Relaxed structures: amorphous Hf71Al21Ti8 oxide

A learned potential made each cell by melting and quenching, and DFT then relaxed it at 0 K.

A cell of the glass, with its volume free (Al8Hf25O68Ti3), relaxed in r2SCAN+rVV10:
104
Lattice="10.7602 0 0 0 10.7602 0 0 0 10.7602" pbc="T T T"
O 9.643 -0.001 0.315
O 8.987 7.883 0.292
O 6.296 2.434 0.517
O 3.396 3.249 0.574
O 6.601 6.635 0.715
O 6.901 10.342 0.682
O 8.675 5.134 0.797
O 1.799 5.223 0.77
Hf 5.058 9.872 0.949
Hf 7.987 1.204 0.987
O 9.851 2.513 1.046
Hf 1.807 7.288 1.014
Al 4.65 2.143 1.118
O 3.843 8.082 1.11
Hf 10.612 4.401 1.346
O 4.5 5.652 1.505
Hf 0.561 10.407 1.503
O 0.039 6.64 1.848
Al 9.441 7.782 1.995
Ti 7.399 5.547 2.095
O 4.512 0.724 2.203
O 1.406 3.468 2.402
Hf 3.145 4.421 2.374
O 1.657 8.918 2.399
O 9.809 9.396 2.658
O 2.494 6.541 2.842
O 5.35 9.004 2.839
O 0.72 0.872 2.901
O 7.974 1.134 2.9
O 4.628 3.084 2.856
Hf 4.488 7.185 2.923
O 7.022 4.088 2.989
O 8.582 6.649 3.096
O 10.107 4.144 3.4
Al 4.254 1.512 3.835
O 6.157 6.415 3.774
Hf 0.685 2.518 4.026
O 7.587 8.897 4.009
Ti 1.818 7.989 4.053
Hf 8.684 10.58 4.127
O 2.669 2.098 4.368
O 3.883 5.166 4.428
O 3.533 8.165 4.541
Hf 5.767 4.352 4.56
Hf 9.966 5.577 4.749
Al 7.669 7.225 4.769
O 4.073 10.736 4.787
O 9.818 1.63 4.862
O 1.087 6.444 4.937
Hf 5.746 9.385 4.861
O 6.83 0.259 5.22
O 7.948 5.386 5.265
O 5.018 2.45 5.355
O 9.43 7.48 5.367
O 1.166 9.081 5.459
O 1.501 3.814 5.666
O 6.671 7.925 6.108
O 9.439 10.144 6.054
Hf 2.504 5.547 6.164
Al 10.328 8.667 6.241
Hf 2.964 9.976 6.334
Hf 2.952 2.443 6.39
O 1.382 0.989 6.456
O 10.027 4.679 6.486
O 6.104 4.663 6.571
Hf 10.133 1.197 6.791
O 7.902 2.413 6.844
O 4.771 9.287 6.755
Hf 6.166 1.275 6.915
O 2.809 7.428 6.962
O 3.695 4.218 7.128
Hf 8.08 4.396 7.11
O 3.873 0.874 7.359
O 10.708 8.278 7.928
O 10.362 2.776 8.039
Hf 6.26 8.698 8.047
Al 5.27 4.343 8.101
O 1.47 5.423 8.102
O 6.786 10.629 8.09
Al 10.698 4.532 8.231
O 5.576 2.574 8.432
O 2.421 9.81 8.41
O 10.142 0.204 8.586
Hf 1.808 7.892 8.565
O 9.258 5.481 8.65
O 8.177 8.26 8.74
O 2.407 2.507 8.752
O 6.171 6.75 8.838
O 7.035 4.456 9.013
Ti 2.848 0.77 9.284
O 4.393 4.98 9.488
Al 6.84 2.821 9.647
Hf 9.701 9.232 9.582
O 8.346 1.987 9.779
Hf 2.512 4.309 9.809
O 5.116 8.796 9.836
Hf 10.401 1.87 9.919
Hf 7.968 6.45 9.859
O 0.366 3.915 10.035
O 2.752 6.84 9.959
Hf 4.831 6.791 10.414
O 4.17 0.697 10.497
O 0.775 8.63 10.505
O 1.382 0.74 10.557
